Relaxed structures from a DFT study of C2H4 adsorbed on α-cristobalite SiO2(101) with 4.9 single silanols per nm²

They can include metastable forms and reference structures, such as a clean host or a free molecule. Learned potentials proposed many of the starting structures, and made any amorphous part.

A slab (C2H20O64Si32), relaxed in r2SCAN+rVV10 with the first 40 atoms held:
118
Lattice="12.8567 0 0 -2.0524 12.6918 0 0 0 29" pbc="T T F"
H 7.08 2.814 5
H 3.353 5.987 5
H -0.375 9.16 5
H 8.755 12.333 5
H 1.73 0.184 5.474
H 10.859 3.357 5.474
H 7.132 6.53 5.474
H 3.405 9.703 5.474
O 5.86 1.102 6.332
O 2.133 4.275 6.332
O 11.262 7.448 6.332
O 7.535 10.621 6.332
Si 6.589 2.542 6.355
Si 2.862 5.715 6.355
Si -0.866 8.888 6.355
Si 8.264 12.061 6.355
Si 2.254 0.294 6.843
O 9.267 0.518 6.773
Si 11.383 3.467 6.843
O 5.539 3.691 6.773
Si 7.656 6.64 6.843
O 1.812 6.864 6.773
Si 3.929 9.813 6.843
O 10.941 10.037 6.773
O 0 2.816 6.898
O 9.129 5.989 6.898
O 5.402 9.162 6.898
O 1.675 12.335 6.898
Si 5.232 0.017 7.345
O 2.383 1.84 7.29
Si 1.505 3.19 7.345
O 11.512 5.013 7.29
Si 10.634 6.363 7.345
O 7.785 8.186 7.29
Si 6.907 9.536 7.345
O 4.058 11.358 7.29
O 7.806 2.577 7.414
O 4.078 5.75 7.414
O 0.351 8.923 7.414
O 9.48 12.096 7.414
Si 1.645 8.065 7.847
Si 9.105 1.719 7.855
O 10.408 2.674 7.864
Si 5.376 4.892 7.854
O 6.68 5.846 7.866
O 2.954 9.013 7.866
Si 10.782 11.239 7.852
O -0.773 12.196 7.862
O 5.266 0.657 8.824
O 1.544 3.838 8.819
O 10.647 6.998 8.828
O 6.935 10.141 8.841
O 1.391 7.491 9.334
O 8.916 1.153 9.357
O 5.169 4.327 9.355
O 10.61 10.676 9.355
O 0.092 2.15 10.203
O 1.817 11.631 10.229
Si 4.614 0.377 10.267
Si 0.872 3.568 10.253
O 9.207 5.337 10.258
Si 9.996 6.753 10.28
O 5.5 8.496 10.315
Si 6.304 9.903 10.305
O 3.568 1.558 10.613
O -0.156 4.761 10.598
O 8.989 7.962 10.636
O 5.29 11.121 10.626
Si 9.402 1.358 10.891
Si 5.649 4.503 10.891
Si 1.919 7.654 10.851
Si -1.756 10.888 10.886
O 3.387 6.998 10.971
O 10.88 0.752 11.116
O 7.126 3.898 11.099
O -0.283 10.274 11.121
O 9.509 2.921 11.282
O 5.742 6.055 11.333
O 2.07 9.207 11.272
O -1.639 12.454 11.27
O 5.776 0.414 11.392
Si 12.425 1.132 11.357
O 2.033 3.573 11.383
Si 8.663 4.293 11.379
O 11.171 6.751 11.391
Si 4.893 7.432 11.37
O 7.463 9.918 11.428
Si 1.271 10.607 11.37
Si 3.34 2.691 11.747
O 8.365 0.562 11.845
O 4.616 3.684 11.835
Si -0.378 5.877 11.753
O 0.902 6.866 11.835
Si 8.811 9.089 11.796
O 10.053 10.12 11.835
Si 5.048 12.25 11.76
O -0.22 1.856 12.806
O 4.987 8.145 12.829
O 1.507 11.298 12.829
O 8.8 4.975 12.85
H 0.673 1.797 13.171
O 2.983 1.986 13.17
H -0.455 4.209 13.242
O -0.683 5.144 13.172
H 9.692 5.055 13.21
H 2.416 11.266 13.159
O 4.693 11.541 13.183
H 3.336 1.103 13.329
H 2.835 5.446 13.26
H 8.32 7.536 13.318
O 8.71 8.412 13.259
H 5.13 10.705 13.377
H 4.654 7.601 13.558
C 3.085 5.851 14.234
H 5.007 4.992 14.324
H 2.322 6.454 14.716
C 4.259 5.612 14.807
H 4.506 6.007 15.786

A slab (C2H20O64Si32), relaxed in r2SCAN+rVV10 with the first 40 atoms held:
118
Lattice="12.8567 0 0 -2.0524 12.6918 0 0 0 29" pbc="T T F"
H 7.08 2.814 5
H 3.353 5.987 5
H -0.375 9.16 5
H 8.755 12.333 5
H 1.73 0.184 5.474
H 10.859 3.357 5.474
H 7.132 6.53 5.474
H 3.405 9.703 5.474
O 5.86 1.102 6.332
O 2.133 4.275 6.332
O 11.262 7.448 6.332
O 7.535 10.621 6.332
Si 6.589 2.542 6.355
Si 2.862 5.715 6.355
Si -0.866 8.888 6.355
Si 8.264 12.061 6.355
Si 2.254 0.294 6.843
O 9.267 0.518 6.773
Si 11.383 3.467 6.843
O 5.539 3.691 6.773
Si 7.656 6.64 6.843
O 1.812 6.864 6.773
Si 3.929 9.813 6.843
O 10.941 10.037 6.773
O 0 2.816 6.898
O 9.129 5.989 6.898
O 5.402 9.162 6.898
O 1.675 12.335 6.898
Si 5.232 0.017 7.345
O 2.383 1.84 7.29
Si 1.505 3.19 7.345
O 11.512 5.013 7.29
Si 10.634 6.363 7.345
O 7.785 8.186 7.29
Si 6.907 9.536 7.345
O 4.058 11.358 7.29
O 7.806 2.577 7.414
O 4.078 5.75 7.414
O 0.351 8.923 7.414
O 9.48 12.096 7.414
Si 5.38 4.894 7.849
Si 9.106 1.718 7.853
O 10.407 2.675 7.864
O 6.68 5.85 7.862
Si 1.651 8.064 7.851
O 2.951 9.021 7.863
Si 10.779 11.237 7.853
O -0.775 12.193 7.864
O 5.224 0.649 8.833
O 1.523 3.827 8.826
O 10.654 7.008 8.822
O 6.936 10.188 8.818
O 5.206 4.324 9.35
O 1.467 7.47 9.342
O 10.579 10.659 9.348
O 8.915 1.149 9.354
O 0.046 2.182 10.248
O 9.193 5.359 10.248
O 5.435 8.558 10.219
Si 4.564 0.45 10.292
Si 0.841 3.593 10.265
Si 9.98 6.776 10.264
Si 6.246 9.959 10.25
O 1.708 11.737 10.311
O 3.587 1.689 10.632
O -0.17 4.813 10.585
O 8.962 7.985 10.591
O 5.244 11.182 10.571
Si 9.387 1.366 10.89
Si 5.674 4.576 10.879
Si 1.933 7.706 10.876
Si 11.053 10.871 10.884
O 10.854 0.751 11.145
O 3.406 7.102 11.145
O -0.341 10.244 11.127
O 7.132 3.948 11.166
O 5.808 6.148 11.221
O 2.049 9.278 11.208
O -1.679 12.439 11.247
O 9.504 2.933 11.258
O 5.745 0.46 11.402
Si 12.403 1.125 11.38
O 1.986 3.613 11.404
Si 8.685 4.317 11.386
O 11.139 6.797 11.393
Si 4.949 7.508 11.36
O 7.396 9.962 11.388
Si 1.199 10.64 11.399
Si -0.394 5.933 11.737
Si 8.722 9.104 11.74
Si 5.011 12.281 11.738
O 8.327 0.595 11.842
Si 3.346 2.819 11.776
O 4.6 3.841 11.833
O 0.878 6.927 11.827
O 9.989 10.102 11.833
O -0.222 1.793 12.848
O 5.188 8.191 12.823
O 8.923 4.988 12.853
O 1.372 11.218 12.902
O 4.689 11.533 13.149
H 0.657 1.68 13.232
O 3.056 2.172 13.231
H 9.832 4.951 13.182
O -0.745 5.207 13.153
H 6.098 8.154 13.15
O 8.362 8.377 13.153
H 2.274 11.349 13.217
H -0.323 4.362 13.338
H 8.768 7.523 13.334
H 5.011 10.631 13.26
H 6.695 2.208 13.536
H 3.824 1.912 13.761
C 6.085 2.41 14.409
H 5.873 3.453 14.616
H 5.854 0.395 14.974
C 5.625 1.434 15.184
H 5.023 1.643 16.062

A slab (C2H20O64Si32), relaxed in r2SCAN+rVV10 with the first 40 atoms held:
118
Lattice="12.8567 0 0 -2.0524 12.6918 0 0 0 29" pbc="T T F"
H 7.08 2.814 5
H 3.353 5.987 5
H -0.375 9.16 5
H 8.755 12.333 5
H 1.73 0.184 5.474
H 10.859 3.357 5.474
H 7.132 6.53 5.474
H 3.405 9.703 5.474
O 5.86 1.102 6.332
O 2.133 4.275 6.332
O 11.262 7.448 6.332
O 7.535 10.621 6.332
Si 6.589 2.542 6.355
Si 2.862 5.715 6.355
Si -0.866 8.888 6.355
Si 8.264 12.061 6.355
Si 2.254 0.294 6.843
O 9.267 0.518 6.773
Si 11.383 3.467 6.843
O 5.539 3.691 6.773
Si 7.656 6.64 6.843
O 1.812 6.864 6.773
Si 3.929 9.813 6.843
O 10.941 10.037 6.773
O 0 2.816 6.898
O 9.129 5.989 6.898
O 5.402 9.162 6.898
O 1.675 12.335 6.898
Si 5.232 0.017 7.345
O 2.383 1.84 7.29
Si 1.505 3.19 7.345
O 11.512 5.013 7.29
Si 10.634 6.363 7.345
O 7.785 8.186 7.29
Si 6.907 9.536 7.345
O 4.058 11.358 7.29
O 7.806 2.577 7.414
O 4.078 5.75 7.414
O 0.351 8.923 7.414
O 9.48 12.096 7.414
Si 9.105 1.718 7.853
O 10.407 2.674 7.864
Si 5.378 4.892 7.853
O 6.679 5.849 7.864
Si 1.652 8.067 7.85
O 2.953 9.023 7.862
Si 10.78 11.237 7.851
O -0.776 12.194 7.863
O 5.26 0.667 8.819
O 1.497 3.824 8.832
O 10.648 7.005 8.823
O 6.924 10.18 8.823
O 8.907 1.139 9.348
O 10.595 10.643 9.342
O 5.191 4.32 9.354
O 1.477 7.497 9.352
O 9.17 5.362 10.247
O 1.705 11.731 10.223
Si 4.567 0.441 10.251
O 0.027 2.221 10.305
Si 0.832 3.625 10.289
Si 9.963 6.775 10.26
O 5.454 8.54 10.251
Si 6.246 9.953 10.263
O 3.566 1.666 10.567
O -0.147 4.864 10.626
O 8.953 7.994 10.579
O 5.232 11.167 10.587
Si 9.376 1.357 10.884
Si 5.658 4.543 10.891
Si 1.94 7.746 10.883
Si 11.058 10.882 10.877
O 10.838 0.732 11.137
O 9.499 2.927 11.239
O 7.124 3.932 11.157
O 3.399 7.122 11.173
O 2.071 9.318 11.226
O -0.327 10.278 11.151
O -1.682 12.455 11.206
O 5.772 6.111 11.252
O 5.716 0.448 11.39
Si 12.379 1.126 11.398
O 2.011 3.633 11.4
Si 8.676 4.305 11.381
O 11.113 6.799 11.395
Si 4.952 7.493 11.389
O 7.403 9.974 11.395
Si 1.217 10.681 11.364
Si 3.332 2.764 11.734
Si 8.729 9.11 11.735
Si 4.991 12.283 11.739
O 8.309 0.592 11.833
O 4.594 3.772 11.839
Si -0.393 5.992 11.77
O 0.868 7.004 11.838
O 10 10.106 11.826
O 8.919 4.971 12.848
O 1.459 11.364 12.826
O 12.566 1.709 12.898
O 5.195 8.16 12.856
O 3.01 2.015 13.144
H 0.616 1.831 13.205
H 9.809 4.88 13.212
O -0.713 5.339 13.217
H 6.106 8.126 13.18
O 8.38 8.381 13.15
H 2.369 11.326 13.153
O 4.634 11.554 13.152
H 3.341 1.117 13.258
H 8.802 7.535 13.334
H 5.044 10.702 13.334
H 0.035 5.013 13.739
H 2.906 5.243 13.668
C 2.232 5.428 14.498
H 1.993 6.466 14.7
H 1.986 3.404 15.022
C 1.73 4.437 15.227
H 1.065 4.629 16.062

A slab (C2H20O64Si32), relaxed in r2SCAN+rVV10 with the first 40 atoms held:
118
Lattice="12.8567 0 0 -2.0524 12.6918 0 0 0 29" pbc="T T F"
H 7.08 2.814 5
H 3.353 5.987 5
H -0.375 9.16 5
H 8.755 12.333 5
H 1.73 0.184 5.474
H 10.859 3.357 5.474
H 7.132 6.53 5.474
H 3.405 9.703 5.474
O 5.86 1.102 6.332
O 2.133 4.275 6.332
O 11.262 7.448 6.332
O 7.535 10.621 6.332
Si 6.589 2.542 6.355
Si 2.862 5.715 6.355
Si -0.866 8.888 6.355
Si 8.264 12.061 6.355
Si 2.254 0.294 6.843
O 9.267 0.518 6.773
Si 11.383 3.467 6.843
O 5.539 3.691 6.773
Si 7.656 6.64 6.843
O 1.812 6.864 6.773
Si 3.929 9.813 6.843
O 10.941 10.037 6.773
O 0 2.816 6.898
O 9.129 5.989 6.898
O 5.402 9.162 6.898
O 1.675 12.335 6.898
Si 5.232 0.017 7.345
O 2.383 1.84 7.29
Si 1.505 3.19 7.345
O 11.512 5.013 7.29
Si 10.634 6.363 7.345
O 7.785 8.186 7.29
Si 6.907 9.536 7.345
O 4.058 11.358 7.29
O 7.806 2.577 7.414
O 4.078 5.75 7.414
O 0.351 8.923 7.414
O 9.48 12.096 7.414
Si 9.107 1.721 7.85
O 10.408 2.677 7.863
Si 5.378 4.891 7.851
O 6.679 5.848 7.863
Si 1.65 8.064 7.853
O 2.952 9.02 7.864
Si 10.78 11.238 7.853
O -0.775 12.194 7.863
O 5.248 0.656 8.825
O 1.523 3.834 8.823
O 10.663 7.014 8.818
O 6.899 10.169 8.832
O 5.194 4.297 9.342
O 1.451 7.485 9.348
O 8.933 1.151 9.351
O 10.592 10.666 9.354
O 0.057 2.191 10.249
O 9.16 5.386 10.221
O 1.717 11.705 10.248
Si 4.564 0.425 10.262
Si 0.847 3.605 10.263
Si 9.971 6.787 10.25
O 5.432 8.566 10.308
Si 6.236 9.97 10.291
O 3.554 1.645 10.581
O -0.169 4.818 10.588
O 8.969 8.011 10.568
O 5.258 11.209 10.63
Si 9.398 1.402 10.881
Si 5.658 4.535 10.877
Si 1.922 7.701 10.884
Si 11.061 10.886 10.89
O 7.13 3.931 11.148
O 3.384 7.075 11.133
O 10.856 0.776 11.171
O 9.53 2.974 11.223
O 5.774 6.108 11.207
O 2.047 9.27 11.242
O -0.33 10.274 11.151
O -1.68 12.455 11.254
O 5.711 0.446 11.4
Si 12.409 1.145 11.387
O 2.005 3.626 11.394
Si 8.674 4.335 11.362
O 11.12 6.792 11.389
Si 4.925 7.47 11.399
O 7.416 9.979 11.401
Si 1.221 10.648 11.38
Si 3.33 2.763 11.736
Si -0.41 5.935 11.739
Si 8.736 9.109 11.736
O 8.324 0.664 11.836
O 4.601 3.758 11.827
O 0.856 6.934 11.833
O 9.999 10.116 11.84
Si 5.014 12.338 11.773
O 8.915 5.018 12.824
O 1.459 11.314 12.848
O -0.206 1.814 12.855
O 5.105 8.05 12.9
O 8.414 8.36 13.146
H 0.705 1.779 13.18
O 2.98 2.035 13.151
H 9.825 4.981 13.151
O -0.768 5.207 13.152
H 6.009 8.177 13.211
H 2.343 11.211 13.222
O 4.71 11.689 13.225
H 3.405 1.191 13.337
H -0.358 4.355 13.336
H 8.74 7.46 13.258
H 8.331 11.686 13.587
H 5.47 11.402 13.753
C 7.697 11.873 14.447
H 9.52 0.219 14.659
H 7.473 9.849 14.984
C 7.228 10.883 15.199
H 6.602 11.076 16.063
